Relaxed structures: Cmce Bi2TeO6(010) on P-4m2 Ga2AsP(001) [zincblende (100)]

1 cell of Bi2TeO6(010) on 2 of Ga2AsP(001), with [001] along [110]; the film is strained by +3.2% and +3.0% in the plane and −2.7% along its normal. The learned potential PET-MAD placed the film on the substrate, for up to three pairs of terminations. DFT then relaxed up to 6 Å on each side of the interface, with the rest of the substrate held and the rest of the film rigid, and the same atoms of each slab alone.

The strained slab of Cmce Bi2TeO6(010) alone (12 Bi, 36 O and 6 Te atoms), relaxed in r2SCAN+rVV10:
54
Lattice="3.9122 3.9122 0 -3.9122 3.9122 0 0 0 38.4" pbc="T T F"
O -0.539 2.654 7.068
O -2.237 4.871 7.054
Bi 1.174 2.606 8.157
Bi -2.199 3.16 8.15
O 0.051 1.076 9.352
O -0.702 4.317 9.355
O 1.595 4.91 10.676
O -0.58 6.648 10.756
Te -0.38 0.797 11.164
Te -0.367 4.7 11.168
O -0.175 2.746 11.579
O -2.33 4.521 11.643
O 3.19 4.487 12.977
O -0.049 4.941 12.988
Bi -2.386 2.699 13.941
Bi 1.637 2.808 13.949
O -0.38 2.757 15.161
O -2.332 4.71 15.178
O 1.576 4.712 15.213
O -0.376 6.665 15.193
Bi -0.328 0.857 16.422
Bi -0.433 4.653 16.431
O 1.234 2.528 17.393
O -2 2.987 17.384
O -0.377 6.692 18.73
O 1.577 4.725 18.835
Te -2.333 2.769 19.194
Te 1.579 2.767 19.197
O -2.326 4.725 19.568
O -0.379 2.768 19.665
O 1.907 2.985 21.008
O 1.234 6.443 20.997
Bi -0.43 0.743 21.961
Bi -0.319 4.764 21.969
O -0.375 2.753 23.198
O -2.336 4.713 23.181
O 1.58 4.709 23.213
O -0.38 6.668 23.233
Bi -2.284 2.813 24.443
Bi 1.523 2.696 24.451
O -0.044 1.031 25.404
O -0.722 4.484 25.413
O 1.565 4.906 26.752
O -0.583 6.683 26.813
Te -0.384 0.81 27.231
Te -0.4 4.729 27.238
O -0.189 2.779 27.666
O -2.358 4.527 27.743
O 3.096 4.438 29.056
O -0.059 5.111 29.062
Bi 1.957 2.94 30.248
Bi 1.413 6.293 30.254
O 1.475 4.584 31.37
O -0.243 6.781 31.355

The interface (8 As, 12 Bi, 16 Ga, 36 O, 8 P and 6 Te atoms), relaxed in r2SCAN+rVV10:
86
Lattice="3.9122 3.9122 0 -3.9122 3.9122 0 0 0 60.48" pbc="T T F"
Ga -0.003 5.868 7.062
P -1.734 1.958 7.176
P 1.727 1.96 7.178
Ga -1.958 3.914 8.604
Ga 1.952 3.914 8.607
As -0.003 0.003 10.067
As -0.002 3.91 10.068
Ga 0 1.956 11.492
Ga 0 5.868 11.492
P -1.956 1.956 12.833
P 1.956 1.956 12.833
Ga -1.956 3.912 14.175
Ga 1.956 3.912 14.175
As 0 0 15.614
As 0 3.912 15.614
Ga 0 1.956 17.053
Ga 0 5.868 17.053
P -1.956 1.956 18.395
P 1.956 1.956 18.395
Ga -1.956 3.912 19.736
Ga 1.956 3.912 19.736
As 0 0 21.175
As 0 3.912 21.175
Ga 0.008 1.964 22.602
Ga -0.014 5.858 22.633
P -1.936 1.976 23.926
P 1.926 1.945 23.967
Ga -2.051 3.889 25.343
Ga 2.082 3.944 25.262
As 0.046 3.998 26.611
As -0.048 7.48 26.846
Ga 0.149 1.861 27.723
O -2.394 5.404 29.068
O -0.837 2.591 29.213
Bi -0.409 4.722 29.277
Bi 0.229 1.499 30.882
O 1.339 3.314 31.359
O -1.845 3.976 31.393
O -0.209 7.243 32.739
O 2.07 5.531 32.824
Te -2.117 3.557 33.207
Te 1.785 3.567 33.207
O 1.442 1.618 33.519
O -0.182 3.795 33.669
O -2.467 3.321 35.024
O 2.117 3.775 35.035
Bi -0.219 1.533 35.988
Bi -0.109 5.554 35.995
O -0.165 3.543 37.225
O -2.126 5.503 37.208
O 1.791 5.499 37.239
O -0.17 7.458 37.26
Bi 1.734 3.486 38.478
Bi -2.073 3.603 38.469
O 0.167 1.821 39.431
O -0.511 5.274 39.44
O 1.79 5.526 40.776
O -0.169 7.471 40.882
Te -0.166 1.603 41.241
Te -0.167 5.513 41.244
O -0.159 3.559 41.614
O -2.124 5.514 41.712
O -0.511 1.365 43.044
O 0.161 5.731 43.055
Bi -2.175 3.489 44.008
Bi 1.847 3.598 44.016
O -0.169 3.547 45.228
O -2.121 5.5 45.245
O 1.787 5.502 45.28
O -0.165 7.455 45.26
Bi -0.117 1.647 46.489
Bi -0.223 5.443 46.498
O 1.445 3.318 47.46
O -1.79 3.777 47.451
O 3.732 3.74 48.799
O 1.584 5.517 48.86
Te -2.13 3.557 49.278
Te 1.767 3.562 49.284
O -1.934 5.526 49.712
O -0.192 3.361 49.79
O -2.562 3.272 51.103
O 2.107 3.945 51.109
Bi -0.333 1.215 52.301
Bi 0.211 5.686 52.295
O 1.924 5.615 53.402
O -0.27 7.33 53.417
